Relaxed structures: P-3m1 MgCl2(0001) on P-1 Nb2Se9(010)

12 cells of MgCl2(0001) on 2 of Nb2Se9(010), with [1-210] along [101]; the film is strained by +4.9% and −2.7% in the plane and −0.5% along its normal. The learned potential PET-MAD placed the film on the substrate, for up to three pairs of terminations. DFT then relaxed up to 6 Å on each side of the interface, with the rest of the substrate held and the rest of the film rigid, and the same atoms of each slab alone.

The interface (96 Cl, 48 Mg, 24 Nb and 108 Se atoms), relaxed in r2SCAN+rVV10:
276
Lattice="-7.5689 8.4455 0 -8.8387 -8.4455 0 0 0 60.48" pbc="T T F"
Se -11.124 -5.69 6.652
Se -10.489 2.755 6.652
Se -13.126 -2.942 7.447
Se -4.922 -2.942 7.447
Se -9.073 -5.712 7.756
Se -8.438 2.734 7.756
Nb -10.682 -3.836 8.299
Nb -10.047 4.61 8.299
Se -10.579 -1.28 8.558
Se -2.376 -1.28 8.558
Se -6.278 -3.959 9.095
Se -5.643 4.487 9.095
Se -8.562 -2.669 9.163
Se -14.992 -0.459 9.158
Se -6.789 -0.459 9.158
Se -12.963 0.721 9.247
Se -4.759 0.721 9.247
Se -7.927 5.777 9.163
Nb -12.888 -1.877 9.875
Nb -4.684 -1.877 9.875
Se -11.583 -4.346 10.454
Se -10.948 4.1 10.454
Se -7.773 -5.9 11.342
Se -7.138 2.545 11.342
Se -9.502 1.44 11.435
Se -1.298 1.44 11.435
Nb -14.061 0.196 11.541
Nb -5.857 0.197 11.541
Se -11.856 -1.081 12.231
Se -3.653 -1.081 12.231
Se -13.82 -2.324 12.311
Se -5.616 -2.324 12.311
Se -12.863 2.414 12.303
Se -4.659 2.414 12.303
Se -8.345 -0.38 12.426
Se -7.71 8.066 12.426
Se -10.024 -4.025 13.56
Se -9.39 4.42 13.56
Nb -8.916 -6.406 13.702
Nb -8.281 2.039 13.702
Se -13.91 1.209 14.058
Se -5.706 1.209 14.058
Se -7.989 -4.117 14.673
Se -7.354 4.329 14.673
Se -10.367 1.082 15.018
Se -2.163 1.082 15.018
Se -4.446 -4.244 15.633
Se -3.811 4.202 15.633
Nb -10.075 -5.074 15.989
Nb -9.44 3.372 15.989
Se -8.966 -7.455 16.13
Se -8.332 0.99 16.13
Se -10.011 -2.655 17.265
Se -9.376 5.791 17.265
Se -12.74 -0.711 17.379
Se -4.536 -0.711 17.379
Se -13.062 2.997 17.388
Se -4.858 2.997 17.388
Se -6.5 -1.953 17.459
Se -5.865 6.492 17.459
Se -8.817 -4.473 18.225
Nb -12.512 -3.228 18.172
Nb -4.309 -3.228 18.172
Se -8.182 3.973 18.225
Se -11.228 -5.588 18.361
Se -10.593 2.858 18.361
Se -15.004 1.2 19.598
Se -6.8 1.2 19.598
Se -9.211 0.085 19.734
Se -1.007 0.085 19.734
Nb -13.719 -1.159 19.787
Nb -5.515 -1.159 19.787
Se -11.528 -2.434 20.5
Se -3.324 -2.434 20.5
Se -5.288 -3.677 20.58
Se -12.535 1.061 20.572
Se -4.331 1.061 20.572
Se -4.653 4.769 20.58
Se -8.017 -1.733 20.695
Se -7.382 6.713 20.695
Se -9.696 -5.378 21.829
Se -9.061 3.068 21.829
Nb -8.588 -7.759 21.971
Nb -7.953 0.686 21.971
Se -13.582 -0.144 22.327
Se -5.378 -0.144 22.327
Se -7.661 -5.469 22.941
Se -7.026 2.976 22.941
Se -10.038 -0.271 23.287
Se -1.834 -0.271 23.287
Se -11.686 2.849 23.902
Se -3.483 2.849 23.902
Nb -9.746 -6.426 24.257
Nb -9.111 2.019 24.257
Se -8.003 -0.362 24.399
Se -7.368 8.083 24.399
Se -9.682 -4.007 25.534
Se -9.047 4.438 25.534
Se -12.411 -2.063 25.648
Se -4.207 -2.063 25.648
Se -12.733 1.644 25.657
Se -4.53 1.644 25.657
Se -5.56 5.155 25.849
Se -6.191 -3.284 25.867
Nb -12.169 -4.602 26.405
Nb -11.523 3.844 26.395
Se -8.502 -5.819 26.503
Se -7.859 2.63 26.499
Se -10.246 1.514 26.618
Se -2.052 1.505 26.627
Se -14.671 -0.131 27.445
Se -6.421 -0.106 27.43
Nb -13.321 -2.413 28.154
Nb -5.091 -2.399 28.158
Se -12.57 3.406 28.705
Se -4.435 3.392 28.697
Se -11.232 -3.883 28.807
Se -9.468 -1.662 28.789
Se -11.663 -0.351 28.789
Se -10.545 4.592 28.775
Se -3.487 -0.323 28.951
Se -8.804 6.837 29.233
Se -7.355 -3.035 29.514
Nb -7.355 -0.475 29.592
Nb -15.436 -0.396 29.686
Se -6.654 5.489 29.732
Se -8.968 1.414 30.049
Se -9.369 -6.848 30.169
Se -13.006 -1.298 30.508
Se -4.936 -1.336 30.535
Se -7.177 -6.728 30.91
Se -6.839 1.602 30.941
Cl -7.585 -4.445 33.746
Cl -4.111 -3.749 33.734
Cl -10.108 -1.629 33.737
Cl -12.62 1.167 33.749
Cl -8.557 -8.021 33.82
Cl -11.061 -5.157 33.776
Cl -13.59 -2.361 33.809
Cl -6.632 -0.935 33.774
Cl -3.168 -0.217 33.767
Cl -9.151 1.893 33.787
Cl -8.195 5.393 33.77
Cl -5.646 2.606 33.855
Mg -7.053 -6.563 35.102
Mg -9.566 -3.738 35.103
Mg -6.101 -3.045 35.112
Mg -2.629 -2.336 35.102
Mg -12.092 -0.925 35.121
Mg -8.63 -0.22 35.122
Mg -1.688 1.182 35.149
Mg -11.144 2.595 35.114
Mg -5.146 0.475 35.159
Mg -7.675 3.3 35.157
Mg -4.182 4.002 35.197
Mg -6.738 6.798 35.182
Cl -9.028 -5.839 36.477
Cl -5.569 -5.147 36.462
Cl -11.535 -3.014 36.498
Cl -8.092 -2.328 36.472
Cl -4.619 -1.639 36.478
Cl -1.172 -0.938 36.511
Cl -14.074 -0.207 36.491
Cl -10.616 0.487 36.48
Cl -7.146 1.179 36.502
Cl -3.653 1.882 36.53
Cl -9.679 4.015 36.485
Cl -6.2 4.712 36.536
Cl -8.452 -7.863 39.573
Cl -10.975 -5.048 39.573
Cl -7.504 -4.344 39.573
Cl -4.033 -3.641 39.573
Cl -13.498 -2.233 39.573
Cl -10.027 -1.529 39.573
Cl -6.556 -0.825 39.573
Cl -3.085 -0.122 39.573
Cl -12.55 1.286 39.573
Cl -9.079 1.99 39.573
Cl -5.608 2.693 39.573
Cl -8.131 5.509 39.573
Mg -6.97 -6.451 40.929
Mg -9.493 -3.635 40.929
Mg -6.022 -2.932 40.929
Mg -2.551 -2.228 40.929
Mg -12.016 -0.82 40.929
Mg -8.545 -0.116 40.929
Mg -5.074 0.587 40.929
Mg -1.603 1.291 40.929
Mg -11.068 2.699 40.929
Mg -7.597 3.402 40.929
Mg -4.126 4.106 40.929
Mg -6.649 6.921 40.929
Cl -8.958 -5.74 42.282
Cl -5.487 -5.036 42.282
Cl -11.481 -2.925 42.282
Cl -8.01 -2.221 42.282
Cl -4.539 -1.518 42.282
Cl -1.068 -0.814 42.282
Cl -14.004 -0.11 42.282
Cl -10.533 0.594 42.282
Cl -7.062 1.298 42.282
Cl -3.591 2.001 42.282
Cl -9.585 4.113 42.282
Cl -6.114 4.817 42.282
Cl -8.452 -7.863 45.39
Cl -10.975 -5.048 45.39
Cl -7.504 -4.344 45.39
Cl -4.033 -3.641 45.39
Cl -13.498 -2.233 45.39
Cl -10.027 -1.529 45.39
Cl -6.556 -0.825 45.39
Cl -3.085 -0.122 45.39
Cl -12.55 1.286 45.39
Cl -9.079 1.99 45.39
Cl -5.608 2.693 45.39
Cl -8.131 5.509 45.39
Mg -6.97 -6.451 46.747
Mg -9.493 -3.635 46.747
Mg -6.022 -2.932 46.747
Mg -2.551 -2.228 46.747
Mg -12.016 -0.82 46.747
Mg -8.545 -0.116 46.747
Mg -5.074 0.587 46.747
Mg -1.603 1.291 46.747
Mg -11.068 2.699 46.747
Mg -7.597 3.402 46.747
Mg -4.126 4.106 46.747
Mg -6.649 6.921 46.747
Cl -8.958 -5.74 48.099
Cl -5.487 -5.036 48.099
Cl -11.481 -2.925 48.099
Cl -8.01 -2.221 48.099
Cl -4.539 -1.518 48.099
Cl -1.068 -0.814 48.099
Cl -14.004 -0.11 48.099
Cl -10.533 0.594 48.099
Cl -7.062 1.298 48.099
Cl -3.591 2.001 48.099
Cl -9.585 4.113 48.099
Cl -6.114 4.817 48.099
Cl -8.387 -7.763 51.168
Cl -10.91 -4.948 51.168
Cl -7.439 -4.244 51.168
Cl -3.968 -3.54 51.168
Cl -13.433 -2.133 51.168
Cl -9.962 -1.429 51.168
Cl -6.491 -0.725 51.168
Cl -3.02 -0.021 51.168
Cl -12.485 1.386 51.168
Cl -9.014 2.09 51.168
Cl -5.543 2.794 51.168
Cl -8.066 5.609 51.168
Mg -6.904 -6.349 52.522
Mg -9.427 -3.534 52.522
Mg -5.956 -2.83 52.522
Mg -2.485 -2.126 52.522
Mg -11.95 -0.719 52.522
Mg -8.479 -0.015 52.522
Mg -5.008 0.689 52.522
Mg -1.537 1.393 52.522
Mg -11.002 2.8 52.522
Mg -7.531 3.504 52.522
Mg -4.06 4.208 52.522
Mg -6.583 7.023 52.522
Cl -8.894 -5.636 53.881
Cl -5.422 -4.933 53.881
Cl -11.416 -2.821 53.881
Cl -7.945 -2.117 53.881
Cl -4.474 -1.414 53.881
Cl -1.003 -0.71 53.881
Cl -13.939 -0.006 53.881
Cl -10.468 0.698 53.881
Cl -6.997 1.402 53.881
Cl -3.526 2.105 53.881
Cl -9.52 4.217 53.881
Cl -6.049 4.92 53.881

The strained slab of P-3m1 MgCl2(0001) alone (96 Cl and 48 Mg atoms), relaxed in r2SCAN+rVV10:
144
Lattice="-7.5689 8.4455 0 -8.8387 -8.4455 0 0 0 33.6" pbc="T T F"
Cl -13.575 -2.341 6.75
Cl -3.162 -0.229 6.749
Cl -8.53 -7.971 6.751
Cl -11.053 -5.154 6.75
Cl -7.583 -4.451 6.751
Cl -4.11 -3.748 6.751
Cl -10.104 -1.636 6.751
Cl -6.632 -0.933 6.751
Cl -12.628 1.179 6.751
Cl -9.156 1.883 6.751
Cl -5.684 2.587 6.752
Cl -8.209 5.402 6.751
Mg -7.048 -6.554 8.113
Mg -9.571 -3.738 8.114
Mg -6.1 -3.036 8.113
Mg -2.63 -2.331 8.113
Mg -12.094 -0.923 8.112
Mg -8.623 -0.219 8.112
Mg -5.151 0.484 8.113
Mg -1.681 1.189 8.112
Mg -11.146 2.595 8.113
Mg -7.674 3.299 8.113
Mg -4.203 4.004 8.114
Mg -6.727 6.818 8.113
Cl -9.035 -5.843 9.465
Cl -5.564 -5.141 9.468
Cl -11.558 -3.027 9.467
Cl -8.088 -2.323 9.466
Cl -4.617 -1.621 9.467
Cl -1.145 -0.917 9.466
Cl -14.082 -0.213 9.466
Cl -10.609 0.491 9.466
Cl -7.139 1.195 9.466
Cl -3.669 1.899 9.466
Cl -9.662 4.009 9.466
Cl -6.191 4.713 9.466
Cl -8.45 -7.855 12.543
Cl -10.973 -5.04 12.543
Cl -7.502 -4.336 12.543
Cl -4.031 -3.632 12.543
Cl -13.496 -2.225 12.543
Cl -10.025 -1.521 12.543
Cl -6.554 -0.817 12.543
Cl -3.083 -0.113 12.543
Cl -12.548 1.294 12.543
Cl -9.077 1.998 12.543
Cl -5.606 2.702 12.543
Cl -8.129 5.517 12.543
Mg -6.968 -6.442 13.899
Mg -9.491 -3.627 13.899
Mg -6.02 -2.923 13.899
Mg -2.549 -2.22 13.899
Mg -12.014 -0.812 13.899
Mg -8.543 -0.108 13.899
Mg -5.072 0.596 13.899
Mg -1.601 1.299 13.899
Mg -11.066 2.707 13.899
Mg -7.595 3.411 13.899
Mg -4.124 4.115 13.899
Mg -6.647 6.93 13.899
Cl -8.956 -5.732 15.252
Cl -5.485 -5.028 15.252
Cl -11.479 -2.917 15.252
Cl -8.008 -2.213 15.252
Cl -4.537 -1.509 15.252
Cl -1.066 -0.805 15.252
Cl -14.002 -0.102 15.252
Cl -10.531 0.602 15.252
Cl -7.06 1.306 15.252
Cl -3.589 2.01 15.252
Cl -9.583 4.121 15.252
Cl -6.112 4.825 15.252
Cl -8.45 -7.855 18.36
Cl -10.973 -5.04 18.36
Cl -7.502 -4.336 18.36
Cl -4.031 -3.632 18.36
Cl -13.496 -2.225 18.36
Cl -10.025 -1.521 18.36
Cl -6.554 -0.817 18.36
Cl -3.083 -0.113 18.36
Cl -12.548 1.294 18.36
Cl -9.077 1.998 18.36
Cl -5.606 2.702 18.36
Cl -8.129 5.517 18.36
Mg -6.968 -6.442 19.717
Mg -9.491 -3.627 19.717
Mg -6.02 -2.923 19.717
Mg -2.549 -2.22 19.717
Mg -12.014 -0.812 19.717
Mg -8.543 -0.108 19.717
Mg -5.072 0.596 19.717
Mg -1.601 1.299 19.717
Mg -11.066 2.707 19.717
Mg -7.595 3.411 19.717
Mg -4.124 4.115 19.717
Mg -6.647 6.93 19.717
Cl -8.956 -5.732 21.069
Cl -5.485 -5.028 21.069
Cl -11.479 -2.917 21.069
Cl -8.008 -2.213 21.069
Cl -4.537 -1.509 21.069
Cl -1.066 -0.805 21.069
Cl -14.002 -0.102 21.069
Cl -10.531 0.602 21.069
Cl -7.06 1.306 21.069
Cl -3.589 2.01 21.069
Cl -9.583 4.121 21.069
Cl -6.112 4.825 21.069
Cl -8.386 -7.755 24.138
Cl -10.909 -4.939 24.138
Cl -7.437 -4.236 24.138
Cl -3.966 -3.532 24.138
Cl -13.431 -2.124 24.138
Cl -9.96 -1.421 24.138
Cl -6.489 -0.717 24.138
Cl -3.018 -0.013 24.138
Cl -12.483 1.395 24.138
Cl -9.012 2.098 24.138
Cl -5.541 2.802 24.138
Cl -8.064 5.617 24.138
Mg -6.902 -6.34 25.492
Mg -9.425 -3.525 25.492
Mg -5.954 -2.821 25.492
Mg -2.483 -2.118 25.492
Mg -11.948 -0.71 25.492
Mg -8.477 -0.006 25.492
Mg -5.006 0.697 25.492
Mg -1.535 1.401 25.492
Mg -11 2.809 25.492
Mg -7.529 3.513 25.492
Mg -4.058 4.216 25.492
Mg -6.581 7.032 25.492
Cl -8.892 -5.628 26.851
Cl -5.42 -4.924 26.851
Cl -11.415 -2.813 26.851
Cl -7.943 -2.109 26.851
Cl -4.472 -1.405 26.851
Cl -1.001 -0.701 26.851
Cl -13.938 0.002 26.851
Cl -10.466 0.706 26.851
Cl -6.995 1.41 26.851
Cl -3.524 2.114 26.851
Cl -9.518 4.225 26.851
Cl -6.047 4.929 26.851
